Relaxed structures: Pt3In on amorphous Al2O3

The learned potential PET-MAD made the oxide and the electrode by melting and quenching. DFT then relaxed the atoms toward forces of 0.1 eV/Å.

A periodic stack of oxide and electrode (Al58In17O87Pt51), relaxed in r2SCAN:
213
Lattice="10.5 0 0 0 10.5 0 0 0 27.6267" pbc="T T T"
O 8.813 2.48 0.191
O 0.799 6.727 0.211
Al 1.578 3.077 0.36
O 6.377 6.836 0.406
O 8.828 8.43 0.439
O 9.019 5.9 0.487
Al 8.347 10.238 0.489
O 4.248 10.248 0.629
O 3.281 2.58 0.725
Al 4.623 1.385 0.916
O 0.188 4.059 1.007
Al 5.07 5.864 1.073
O 1.69 9.434 1.059
Al 7.435 7.847 1.337
O 0.886 1.523 1.355
O 3.439 6.411 1.391
Al 10.453 5.707 1.59
O 6.91 9.454 1.582
Al 9.056 2.394 1.929
O 8.482 0.71 2.048
O 5.699 1.387 2.335
O 5.769 5.201 2.51
O 7.725 3.487 2.573
O 1.083 6.342 2.832
Al 1.937 9.574 2.755
Al 6.892 0.128 2.885
Al 2.771 6.609 2.97
O 7.429 7.127 2.966
Al 0.916 1.368 3.128
Al 7.635 5.242 3.064
O 9.39 5.537 3.231
O 10.158 2.606 3.328
O 2.609 0.6 3.392
Al 6.414 2.595 3.369
O 0.332 10.126 3.478
O 2.711 8.246 3.686
O 3.315 5.316 4.025
O 6.067 9.494 4.147
Al 5.142 5.094 4.158
O 5.109 3.314 4.3
Al 0.09 6.25 4.298
Al 6.619 7.826 4.347
O 7.194 1.341 4.379
O 7.033 4.962 4.751
O 5.242 6.795 4.803
O 1.324 2.061 5.028
Al 10.479 3.186 4.959
O 0.391 7.793 5.148
Al 0.014 9.57 5.121
Al 2.55 0.847 5.163
O 0.752 4.83 5.241
Al 2.368 8.306 5.497
Al 2.519 5.032 5.615
Al 5.297 10.151 5.642
O 4.22 1.095 5.716
O 8.965 2.934 5.826
O 1.675 9.911 5.8
O 7.55 7.898 5.85
Al 4.798 2.785 5.966
O 9.153 10.267 5.979
Al 7.833 1.389 6.09
O 4.132 8.872 6.1
Al 7.672 4.117 6.151
O 2.792 6.714 6.237
O 3.626 3.982 6.396
Al 4.526 7.176 6.389
O 6.484 2.829 6.57
O 6.679 10.493 6.682
Al 7.984 9.331 6.944
O 8.186 5.332 7.286
Al 7.356 6.854 7.309
O 5.635 6.591 7.558
O 7.986 8.185 8.279
In 2.096 1.157 8.552
Pt 8.556 1.708 8.788
Pt 6.136 3.07 8.964
Pt 3.402 3.388 9.094
In 8.515 4.347 9.309
In 4.94 5.542 9.463
Pt 0.645 3.393 9.576
Pt 10.495 0.474 10.039
In 1.761 5.967 10.012
Pt 2.348 9.667 10.261
In 8.042 7.775 10.495
Pt 0.127 8.256 10.542
Pt 4.195 1.082 10.656
Pt 3.846 7.629 10.681
In 6.922 1.216 10.882
Pt 9.79 5.57 11.247
Pt 9.279 2.608 11.393
Pt 5.366 3.59 11.439
Pt 5.919 9.242 11.398
In 2.43 3.005 11.535
Pt 6.067 6.448 11.713
Pt 8.709 9.958 12.086
Pt 0.866 10.275 12.494
In 7.645 4.431 12.729
Pt 3.53 9.766 12.7
Pt 1.707 5.289 12.752
In 0.286 7.642 13.087
Pt 5.098 1.587 13.324
In 3.642 7.105 13.318
Pt 8.101 7.327 13.427
Pt 7.785 1.746 13.551
Pt 2.459 1.616 13.734
Pt 3.893 4.031 13.712
Pt 10.404 2.265 13.759
In 6.486 9.695 13.95
Pt 9.869 5.132 14.082
Pt 5.763 5.873 14.43
In 9.677 10.273 14.761
Pt 1.83 9.144 14.927
Pt 1.637 6.469 15.287
Pt 4.251 10.398 15.338
In 6.258 3.159 15.405
Pt 1.438 3.828 15.446
Pt 9.723 7.722 15.666
Pt 7.949 5.219 15.885
Pt 7.003 7.864 15.851
Pt 1.184 1.19 16.028
Pt 3.769 2.434 15.967
Pt 4.191 7.701 16.015
Pt 7.472 0.796 16.071
In 9.397 2.778 16.262
Pt 3.744 5.125 16.416
Pt 10.455 5.256 17.232
Pt 0.275 9.479 17.444
Pt 2.877 9.583 17.53
Pt 5.918 6.154 17.6
In 5.543 9.432 17.775
Pt 8.168 9.375 17.787
In 1.935 7.101 17.888
Pt 5.353 3.598 17.984
In 2.383 3.608 18.172
Pt 8.492 6.783 18.159
Pt 4.152 1.283 18.323
Pt 7.997 4.024 18.282
Pt 9.391 1.095 18.472
Pt 6.814 1.409 18.547
Pt 1.511 1.112 18.651
Pt 10.389 3.353 19.17
O 2.164 6.425 19.934
Al 6.675 5.907 19.959
O 9.736 7.571 20.243
O 6.257 2.098 20.541
O 5.124 5.045 20.637
O 6.825 7.523 20.752
Al 3.584 5.918 20.946
Al 0.687 6.878 20.928
O 7.603 4.675 20.967
Al 9.316 4.217 21.31
Al 8.484 8.272 21.26
O 7.96 9.924 21.364
Al 6.803 0.682 21.507
Al 6.13 3.654 21.491
O 0.134 5.348 21.73
O 4.087 7.416 21.771
Al 5.619 8.28 21.861
O 5.315 10.069 21.956
O 1.276 7.803 22.31
O 2.737 5.326 22.374
O 7.041 1.858 22.829
O 4.392 2.261 22.756
O 9.316 3.447 22.841
O 9.001 7.7 22.928
Al 4.379 0.477 23.151
O 5.956 4.296 23.203
Al 1.176 4.944 23.155
Al 2.79 7.082 23.194
O 6.365 7.591 23.291
O 2.694 0.784 23.749
Al 8.376 2.431 23.835
Al 5.809 5.945 23.837
Al 0.09 7.692 23.809
Al 3.031 2.573 23.898
O 1.462 3.355 23.937
Al 5.7 2.584 24.125
O 3.14 8.67 24.143
O 1.267 6.358 24.243
O 4.202 6.399 24.391
Al 7.889 7.744 24.377
O 0.347 9.435 24.383
O 5.402 0.699 24.565
O 9.661 1.474 24.644
Al 2.008 9.932 24.619
O 7.928 9.541 24.818
O 7.189 2.674 25.137
Al 0.282 2.797 25.215
O 4.149 3.108 25.151
O 7.003 6.249 25.152
Al 9.501 10.288 25.222
Al 4.218 7.873 25.334
O 9.461 7.448 25.402
Al 6.416 10.187 25.595
O 9.93 4.16 25.768
O 5.535 8.755 25.891
O 2.139 10.179 26.342
O 1.159 2.067 26.552
Al 6.602 5.641 26.706
O 3.198 7.666 26.773
O 7.248 0.531 26.919
Al 7.194 2.423 26.914
Al 4.075 3.52 26.904
O 9.861 10.408 26.975
O 7.423 4.242 27.142
O 2.439 4.495 27.096
O 4.93 5.095 27.127
Al 9.749 7.248 27.108
Al 9.199 4.194 27.324
O 5.483 2.414 27.38
Al 2.421 6.21 27.425
Al 0.953 0.461 27.505
Al 3.06 9.283 27.554

A periodic stack of oxide and electrode (Al58In17O87Pt51), relaxed in r2SCAN:
213
Lattice="10.5 0 0 0 10.5 0 0 0 27.4081" pbc="T T T"
O 10.045 0.738 0.034
O 2.647 1.709 0.322
O 7.321 2.319 0.285
O 7.021 7.387 0.465
O 2.381 9.754 0.572
Al 2.361 7.858 0.674
Al 8.405 1.002 0.804
Al 0.494 9.841 0.859
O 4.271 7.956 0.988
O 0.482 3.051 1.12
O 5.285 3.462 1.062
Al 7.089 4.029 1.062
Al 1.609 4.556 1.224
O 2.442 6.242 1.453
O 0.754 8.183 1.63
Al 2.588 0.703 1.731
O 0.069 5.266 1.929
O 6.685 5.469 2.193
Al 7.346 7.091 2.232
Al 9.892 3.673 2.331
O 0.991 0.353 2.395
O 8.729 0.59 2.431
O 8.156 3.64 2.431
Al 4.283 3.153 2.482
O 2.827 4.119 2.525
Al 0.176 6.864 2.634
Al 4.639 8.182 2.707
O 3.849 1.417 2.843
O 8.946 7.184 3.027
O 6.374 8.384 3.026
Al 2.882 5.799 3.096
Al 10.12 0.904 3.402
O 4.323 6.657 3.597
O 10.207 2.668 3.742
Al 7.041 4.402 3.742
O 3.845 9.389 3.745
O 5.326 3.683 3.835
O 1.454 6.475 3.875
Al 4.351 0.56 4.338
O 6.143 0.379 4.643
O 7.012 6.019 4.697
Al 6.633 9.16 4.671
O 9.468 5.152 4.798
Al 8.72 6.757 4.852
O 10.038 0.156 4.987
O 7.629 3.179 5.015
O 2.824 3.188 5.072
Al 9.396 3.477 5.135
Al 5.369 6.51 5.102
O 8.103 8.527 5.314
Al 4.432 3.643 5.433
Al 1.258 6.612 5.642
O 10.254 7.51 5.627
O 5.352 8.229 5.574
Al 3.675 8.902 5.629
Al 6.83 1.748 5.748
O 3.661 0.144 5.945
Al 9.687 9.144 5.899
O 4.584 5.284 6.007
O 2.608 7.662 6.106
O 5.176 2.248 6.259
O 10.446 2.707 6.347
Al 1.656 3.397 6.371
O 1.585 5.162 6.534
Al 9.814 1.049 6.672
O 8.082 1.124 6.719
O 10.28 9.97 7.332
Al 3.903 1.348 7.436
O 2.447 2.354 7.513
In 3.366 6.051 7.75
In 8.305 5.195 8.891
In 0.985 9.536 9.155
Pt 5.483 5.246 9.269
In 6.187 10.177 9.263
Pt 1.462 1.882 9.417
Pt 4.564 7.893 9.38
Pt 3.554 0.036 9.508
Pt 7.3 7.709 9.496
Pt 5.063 2.339 9.689
Pt 3.079 4.207 9.709
Pt 0.364 4.649 9.774
Pt 1.946 6.926 9.792
Pt 9.85 7.219 9.932
In 9.552 2.402 10.482
Pt 9.079 9.75 10.475
Pt 7.041 3.874 10.9
Pt 7.196 1.269 11.195
In 2.943 8.686 11.547
Pt 0.845 0.554 11.615
In 6.138 6.398 11.568
Pt 3.17 2.289 11.756
Pt 6.776 9.185 11.8
In 2.481 5.067 12.092
In 9.677 5.54 12.146
Pt 0.074 8.379 12.338
Pt 4.636 0.132 12.524
Pt 0.756 3.087 12.892
In 8.977 0.323 13.093
In 5.624 2.663 13.058
Pt 8.519 3.138 13.051
Pt 8.113 7.443 13.216
Pt 4.898 7.979 13.324
Pt 4.775 5.247 13.574
Pt 2.173 7.177 13.748
Pt 1.833 9.936 13.786
Pt 6.78 9.923 14.434
In 2.697 1.897 14.524
Pt 10.062 4.735 14.784
In 7.26 5.155 14.804
Pt 2.301 4.616 14.872
Pt 10.223 7.365 14.877
Pt 4.145 10.042 15.076
Pt 7.322 1.988 15.195
Pt 10.044 2.133 15.2
Pt 10.157 9.996 15.278
Pt 4.932 3.543 15.618
In 4.051 6.888 15.636
Pt 7.507 7.703 15.773
Pt 1.805 8.674 16.266
Pt 8 10.341 16.854
Pt 5.517 1.223 17
Pt 0.862 3.706 16.997
Pt 9.117 5.948 17.012
Pt 5.571 9.008 17.077
Pt 7.44 3.865 17.226
Pt 3.064 2.315 17.258
Pt 3.241 4.976 17.505
Pt 5.816 6.083 17.48
Pt 9.962 8.499 17.546
Pt 3.347 10.299 17.737
In 0.778 0.472 17.782
Pt 9.11 1.927 17.861
Pt 3.473 7.598 18.079
In 1.043 6.418 18.268
Pt 7.573 7.938 18.359
In 5.239 3.52 18.592
Pt 9.683 4.302 18.915
Al 3.553 0.227 20.131
O 4.874 1.61 20.294
O 7.789 0.667 20.426
O 7.957 8.298 20.405
Al 9.162 1.912 20.601
O 10.31 3.298 20.739
O 4.997 4.096 20.73
O 2.477 9.489 20.736
O 10.254 0.488 20.775
O 2.488 1.739 20.886
Al 8.866 9.735 20.946
O 5.051 9.78 20.976
Al 6.152 0.667 21.053
Al 3.927 2.771 21.275
Al 7.552 6.962 21.399
Al 0.987 9.898 21.402
Al 1.329 2.929 21.475
O 5.716 6.962 21.462
O 7.508 5.14 21.697
O 10.28 8.631 21.666
O 2.577 4.156 21.8
Al 5.708 5.229 21.773
Al 4.819 8.41 22
O 8.612 2.39 22.442
O 6.321 1.26 22.694
O 8.447 9.95 22.708
Al 8.452 4.11 22.84
O 8.185 7.306 22.999
O 4.181 2.693 23.091
O 0.952 2.589 23.228
O 3.448 8.341 23.184
O 1.284 10.308 23.168
Al 3.468 4.284 23.299
Al 9.48 8.535 23.269
Al 7.982 0.977 23.504
O 5.021 5.17 23.453
O 5.807 8.781 23.483
O 9.832 4.804 23.734
Al 1.954 8.875 23.935
Al 5.351 1.774 24.112
Al 0.67 1.121 24.159
O 0.476 7.95 24.204
Al 0.756 3.984 24.268
Al 7.128 7.968 24.255
O 7.548 4.207 24.43
O 2.325 4.84 24.523
Al 4.402 9.234 24.541
O 4.287 0.51 24.746
O 9.527 0.739 24.679
O 6.856 0.978 25.011
Al 5.933 4.894 25.028
O 8.5 8.743 25.042
O 6.754 6.588 25.34
O 2.793 9.287 25.442
O 5.323 3.211 25.521
Al 9.012 4.505 25.497
O 1.658 1.365 25.587
O 10.445 3.447 25.784
Al 0.287 7.481 25.887
O 5.49 8.823 25.983
Al 2.836 5.495 26.145
O 9.561 6.235 26.083
Al 9.215 10.105 26.065
Al 3.111 0.463 26.296
O 4.56 5.925 26.27
Al 6.272 10.404 26.293
O 1.883 6.979 26.507
Al 7.941 6.538 26.658
O 10.426 8.949 26.754
Al 1.135 2.501 26.95
O 2.166 4.173 27.028
O 7.783 4.796 26.998
Al 5.344 7.391 27.032
Al 5.599 2.397 27.086
O 4.971 0.758 27.151
O 7.763 10.192 27.183

A periodic stack of oxide and electrode (Al58In17O87Pt51), relaxed in r2SCAN:
213
Lattice="10.5 0 0 0 10.5 0 0 0 28.0331" pbc="T T T"
O 8.493 8.355 0.137
O 0.685 0.784 0.344
O 6.188 0.107 0.368
O 8.37 1.953 0.53
O 5.911 7.439 0.533
Al 6.622 5.866 0.668
Al 6.794 8.925 0.66
Al 9.56 7.099 0.803
Al 9.893 1.518 1.261
Al 3.549 6.055 1.324
Al 2.21 1.444 1.361
O 5.096 5.026 1.371
O 8.208 6.208 1.63
Al 2.02 8.7 1.574
Al 7.212 0.951 1.763
O 0.538 7.56 1.808
O 3.249 2.759 2.07
O 6.098 2.199 2.204
O 2.263 5.222 2.338
O 3.343 7.652 2.261
O 7.082 9.613 2.344
O 2.357 10.353 2.282
O 0.705 2.143 2.412
Al 4.945 3.439 2.365
O 8.957 0.9 2.663
Al 1.083 6.312 3.102
Al 8.332 5.908 3.347
Al 2.542 3.65 3.473
O 10.069 5.518 3.569
Al 10.208 1.434 3.788
O 4.259 4.176 3.869
O 7.37 4.599 3.909
Al 6.959 8.93 3.933
Al 2.396 0.276 4.018
O 8.161 7.543 4.146
Al 3.678 7.793 4.086
O 1.76 7.385 4.348
O 5.536 7.936 4.279
O 0.675 0.089 4.51
O 2.744 1.951 4.494
O 3.396 9.502 4.704
O 1.55 4.505 4.777
O 9.811 2.704 4.855
Al 10.253 4.398 5.049
O 6.971 10.216 5.259
O 3.928 6.53 5.425
Al 4.487 4.821 5.468
O 5.493 2.401 5.593
Al 7.406 4.358 5.639
Al 8.67 7.22 5.836
O 8.899 5.449 5.885
Al 3.81 2.155 5.952
Al 5.561 7.167 5.975
Al 6.799 1.429 6.148
O 6.026 5.378 6.148
Al 1.317 7.495 6.061
O 10.124 8.173 6.052
Al 0.252 9.889 6.118
O 7.901 2.82 6.476
O 3.43 3.833 6.533
Al 3.479 9.663 6.522
Al 1.825 4.534 6.625
O 7.22 7.805 6.644
O 9.823 0.636 6.783
O 1.796 9.085 6.751
O 3.506 0.797 6.921
Al 9.652 2.372 6.866
O 0.269 3.783 6.852
O 4.91 8.678 6.874
Al 6.535 9.426 6.871
O 1.636 6.199 7.14
O 6.675 0.459 7.639
In 2.035 6.964 9.403
Pt 9.636 2.032 9.568
In 6.627 1.137 9.692
In 0.674 10.157 9.762
Pt 1.853 2.019 9.948
Pt 4.59 2.868 9.913
Pt 7.181 3.804 9.881
In 10.298 4.593 9.959
Pt 5.079 5.51 10.172
Pt 10 7.603 10.219
Pt 7.155 7.411 10.257
Pt 4.42 8.041 10.276
Pt 2.53 4.58 10.425
Pt 3.947 0.306 10.707
Pt 8.664 10.065 10.685
Pt 2.168 8.824 11.511
Pt 6.207 9.602 11.522
Pt 8.377 5.439 11.683
Pt 8.347 2.32 11.854
Pt 3.255 2.553 12.266
In 5.703 3.851 12.255
In 0.495 1.903 12.364
In 3.36 6.385 12.405
Pt 8.246 8.113 12.641
Pt 6.004 6.56 12.702
In 0.089 6.663 12.741
Pt 10.432 9.78 12.798
Pt 1.597 4.492 13.031
Pt 5.235 0.922 13.179
Pt 4.338 8.768 13.292
Pt 2.465 0.337 13.561
In 7.904 0.293 13.56
Pt 9.499 3.89 13.707
Pt 1.757 8.164 14.165
Pt 7.002 2.923 14.302
In 8.051 5.911 14.632
Pt 4.073 2.786 14.819
Pt 1.298 2.571 15.039
Pt 9.415 8.331 15.034
Pt 5.376 5.255 15.062
Pt 6.379 7.963 15.096
In 0.497 0.003 15.405
In 2.558 5.085 15.527
In 4.712 10.223 15.599
Pt 9.108 2.063 15.828
Pt 3.772 7.548 15.843
Pt 10.349 4.638 16.139
Pt 7.591 10.199 16.072
Pt 6.097 1.986 16.571
Pt 0.965 7.34 16.633
Pt 7.606 4.302 16.768
Pt 3.408 1.546 17.238
Pt 8.804 6.822 17.317
Pt 2.452 9.562 17.271
Pt 4.607 4.031 17.459
Pt 6.159 6.475 17.53
Pt 0.754 1.089 17.834
Pt 1.865 3.61 17.858
Pt 2.964 6.167 18.057
In 10.157 9.067 18.235
Pt 4.609 8.406 18.336
Pt 8.554 0.768 18.426
Pt 9.566 3.205 18.371
Pt 7.346 8.765 18.518
In 5.525 0.38 18.691
In 0.294 5.615 18.728
Pt 6.71 2.826 18.953
In 5.028 5.468 19.758
Al 8.386 9.74 20.677
O 10.243 8.767 20.766
Al 8.29 1.9 20.966
O 3.279 6.57 21.146
O 6.881 3.184 21.249
O 7.133 0.429 21.337
O 9.507 0.565 21.286
O 4.052 3.996 21.254
O 6.565 5.89 21.263
O 2.439 9.717 21.279
O 4.592 1.173 21.429
O 1.376 1.56 21.459
Al 0.58 10.255 21.52
O 5.154 8.72 21.57
Al 3.387 8.238 21.669
Al 2.917 0.842 21.832
Al 5.232 2.841 21.78
O 9.241 3.229 21.793
O 9.304 5.851 21.948
Al 9.588 7.594 21.916
O 7.979 8.362 21.899
Al 7.873 4.656 21.986
Al 6.425 7.487 21.977
Al 2.95 5.104 22.058
Al 5.686 10.359 22.055
Al 0.416 2.858 22.218
O 1.246 4.516 22.365
O 0.288 7.329 23.239
Al 0.043 5.564 23.252
O 0.729 9.924 23.297
O 3.068 7.973 23.407
O 2.975 1.037 23.597
O 5.248 2.797 23.556
O 7.514 4.865 23.693
O 3.607 5.296 23.699
O 5.947 7.314 23.689
O 5.479 10.428 23.774
O 0.434 2.306 23.911
Al 1.446 8.383 24.17
Al 1.389 0.703 24.354
Al 4.264 6.889 24.375
Al 4.501 1.385 24.492
Al 4.633 4.126 24.617
Al 6.881 6.118 24.679
O 10.327 4.959 24.888
Al 5.491 9.463 25.321
Al 0.166 3.21 25.443
O 5.358 5.532 25.389
O 3.752 2.853 25.459
O 1.965 9.607 25.458
O 1.746 7.05 25.571
O 8.256 6.769 25.658
O 4.335 8.122 25.726
O 4.684 0.4 25.997
O 1.214 1.46 26.012
O 6.999 9.177 26.04
O 9.993 9.418 26.239
Al 9.038 5.268 26.345
O 9.148 3.39 26.352
Al 8.532 8.509 26.353
Al 2.546 2.513 26.635
O 1.501 3.963 26.607
Al 2.781 8.133 26.576
Al 1.414 5.772 26.792
Al 0.904 10.213 26.893
O 6.108 2.552 27.01
Al 7.69 3.075 27.359
Al 5.143 1.212 27.487
O 7.559 4.887 27.515
O 10.247 6.058 27.502
O 2.783 6.434 27.783
O 3.321 1.582 27.917
O 2.034 9.062 27.895

A periodic stack of oxide and electrode (Al58In17O87Pt51), relaxed in r2SCAN:
213
Lattice="10.5 0 0 0 10.5 0 0 0 27.1555" pbc="T T T"
Al 4.143 1.73 0.01
O 7.96 0.118 0.339
O 7.754 2.792 0.286
Al 4.625 4.853 0.406
Al 7.427 6.712 0.561
O 5.681 6.186 0.732
O 5.04 3.113 0.786
O 2.914 5.015 0.975
O 4.3 0.445 1.224
Al 1.988 7.218 1.244
O 3.596 8.196 1.167
Al 2.74 9.844 1.24
O 0.411 5.98 1.339
Al 0.515 1.75 1.403
O 6.816 8.211 1.603
Al 6.607 2.881 1.683
O 1.327 3.182 1.873
O 1.294 8.773 1.947
O 1.875 0.774 2.025
Al 5.122 7.717 1.967
Al 8.244 0.329 2.057
O 8.225 6.333 2.2
O 6.706 1.218 2.447
O 9.59 1.47 2.424
Al 1.886 4.763 2.515
O 9.056 9.364 2.573
Al 9.851 5.889 2.743
Al 5.122 0.448 2.763
O 6.625 4.126 2.838
O 2.352 6.48 2.894
Al 8.012 7.999 2.923
Al 2.454 2.143 3.148
O 5.116 9.248 3.151
Al 0.246 8.816 3.384
O 3.071 3.808 3.528
O 4.992 6.633 3.462
O 0.339 4.819 3.736
O 4.015 1.361 3.784
O 9.697 7.341 3.835
Al 6.221 5.387 3.945
Al 10.081 1.151 4.103
O 1.126 1.986 4.374
Al 3.15 6.916 4.393
O 7.274 8.066 4.588
O 0.145 10.057 4.602
O 8.482 0.693 4.778
Al 5.643 8.838 4.788
O 1.647 8.077 4.877
Al 3.642 4.137 5.172
O 7.605 5.537 5.202
O 5.295 4.672 5.305
Al 8.681 6.989 5.419
O 4.108 8.143 5.446
Al 0.782 4.87 5.457
O 2.525 5.511 5.457
O 5.735 10.468 5.472
Al 4.395 1.304 5.589
Al 7.181 1.149 5.953
O 5.854 2.316 6.001
Al 2.709 9.118 5.97
O 2.871 0.331 6.083
Al 1.638 1.81 6.098
O 3.224 2.698 6.056
O 10.28 6.14 6.145
Al 9.386 10.214 6.103
O 8.253 2.87 6.157
Al 6.783 3.929 6.162
O 9.456 8.44 6.34
Al 0.572 7.691 6.356
O 0.643 3.479 6.572
O 0.046 1.056 6.683
O 8.037 0.23 7.211
Al 9.645 2.572 7.179
O 1.799 8.463 7.348
Pt 4.409 4.603 8.329
In 6.244 6.645 8.402
Pt 6.911 4.046 8.674
Pt 8.97 5.521 9.215
In 2.826 8.3 9.247
Pt 5.512 1.95 9.265
In 0.791 4.287 9.256
Pt 7.662 0.25 9.395
Pt 9.143 2.691 9.536
Pt 5.484 8.983 9.514
In 10.086 9.652 9.58
Pt 3.519 0.356 9.866
Pt 2.998 3.013 9.923
Pt 8.074 7.919 9.968
Pt 2.867 5.774 10.144
Pt 0.413 7.122 10.116
Pt 0.903 1.318 10.208
Pt 5.142 4.428 10.968
Pt 7.053 1.955 11.445
In 7.758 4.635 11.405
In 5.077 7.18 11.37
Pt 1.831 9.433 11.581
Pt 7.628 9.84 11.998
In 4.981 0.026 12.111
Pt 2.745 1.589 12.209
Pt 9.89 8.267 12.325
In 10.206 0.501 12.491
Pt 1.699 6.676 12.488
In 2.743 4.25 12.566
Pt 7.516 7.1 12.681
Pt 9.299 2.911 12.933
Pt 5.18 2.829 13.269
In 9.857 5.593 13.358
Pt 3.694 8.338 13.414
Pt 4.99 5.632 13.486
Pt 7.402 4.561 14.142
Pt 1.895 0.048 14.182
In 7.314 1.559 14.269
Pt 1.279 2.782 14.27
In 0.905 8.11 14.616
Pt 8.599 9.139 14.561
Pt 5.851 9.791 14.592
Pt 9.788 1.062 15.149
Pt 1.332 5.424 15.141
In 6.481 7.172 15.208
Pt 3.653 3.919 15.283
In 4.214 1.321 15.367
Pt 9.615 3.821 15.571
Pt 3.837 6.612 15.645
Pt 3.444 9.226 16.001
Pt 1.679 0.849 16.732
Pt 10.373 9.318 16.727
Pt 7.677 2.603 16.823
Pt 7.534 5.199 16.791
Pt 7.913 10.447 16.926
Pt 1.544 7.324 17.128
Pt 8.135 7.859 17.199
Pt 1.078 3.552 17.287
Pt 5.762 9.011 17.448
In 9.999 5.755 17.55
Pt 5.695 1.202 17.688
Pt 5.549 3.872 17.84
Pt 3.251 5.112 17.794
Pt 3.353 2.488 17.95
In 9.93 1.446 18.026
Pt 3.775 7.617 18.377
Pt 3.469 10.235 18.388
In 6.126 6.479 18.765
O 9.368 5.813 19.646
O 0.033 0.523 20.103
Al 3.399 2.026 20.284
O 2.929 0.317 20.396
Al 10.235 7.119 20.525
O 1.229 8.158 20.501
Al 1.357 9.967 20.616
O 7.807 1.547 20.704
Al 9.003 4.571 20.834
O 10.109 3.192 21.046
Al 9.457 1.466 21.099
O 4.884 2.683 21.085
O 7.335 4.183 21.157
O 0.845 5.762 21.256
Al 6.619 2.559 21.401
O 2.498 3.145 21.4
O 6.316 6.944 21.366
O 9.078 8.06 21.357
Al 1.049 4.035 21.713
Al 2.176 6.991 21.693
O 3.411 5.632 21.882
O 3.633 8.093 21.996
Al 4.042 3.949 22.111
Al 7.545 8.152 22.119
O 8.997 5.466 22.425
Al 7.177 5.577 22.416
Al 4.762 6.715 22.43
O 1.489 10.11 22.418
O 7.006 9.629 22.735
O 9.411 0.832 22.784
O 5.57 4.907 22.783
Al 3.074 9.441 22.967
O 6.514 1.879 23.132
O 1.265 7.256 23.236
Al 7.7 0.541 23.362
O 0.628 4.32 23.43
Al 10.433 6.043 23.398
Al 0.36 0.25 23.601
O 4.049 0.247 23.589
O 7.358 7.043 23.568
O 4.127 3.272 23.782
Al 4.925 1.719 23.994
O 4.875 6.665 24.291
O 0.941 1.71 24.495
Al 4.985 4.794 24.577
O 2.921 8.749 24.588
Al 0.2 3.303 24.803
Al 6.305 7.514 24.913
O 10.214 6.703 25.003
Al 1.267 8.001 24.988
O 0.527 9.748 25.033
O 7.968 0.364 25.121
O 9.027 2.987 25.293
Al 4.053 9.941 25.345
O 6.489 4.589 25.442
O 5.641 9.133 25.51
O 4.907 1.168 25.7
Al 1.334 0.75 25.988
O 3.861 4.664 25.955
O 0.759 4.377 26.133
Al 7.942 4.107 26.201
Al 7.236 9.604 26.242
O 7.512 7.819 26.254
Al 8.643 1.483 26.425
Al 10.487 6.008 26.638
O 1.436 7.241 26.649
O 2.683 10.269 26.609
O 2.512 2.289 26.686
Al 2.364 4.05 26.716
O 8.682 5.525 26.935
O 10.416 1.283 26.975
